Relaxed structures from a DFT study of the gas-phase insertion NbI5 + SiH2 → Nb(SiH2I)I4

They can include metastable forms and fragments. Learned potentials proposed many of the starting structures.

A free molecule (2 H, 5 I, 1 Nb and 1 Si atoms, singlet), relaxed in ωB97X-D3(BJ):
9
pbc="F F F"
Nb -0.197 -0.974 -0.321
I -0.259 -1.784 -2.776
I 2.44 -0.938 -0.232
I -0.719 -3.027 1.218
I -2.581 0.151 -0.463
Si 0.317 1.483 0.144
H -0.667 2.577 -0.01
H 1.676 2.066 0.096
I -0.01 0.447 2.343

The reactants' complex (2 H, 5 I, 1 Nb and 1 Si atoms, singlet), relaxed in ωB97X-D3(BJ):
9
pbc="F F F"
Nb 0.1 -0.35 -0.844
I -0.703 0.26 -3.228
I -1.63 1.609 0.231
I 1.976 1.46 -0.544
I 1.823 -2.28 -0.951
I -1.861 -2.017 -0.225
Si -0.549 0.381 2.232
H 0.568 1.414 2.264
H 0.276 -0.477 1.065
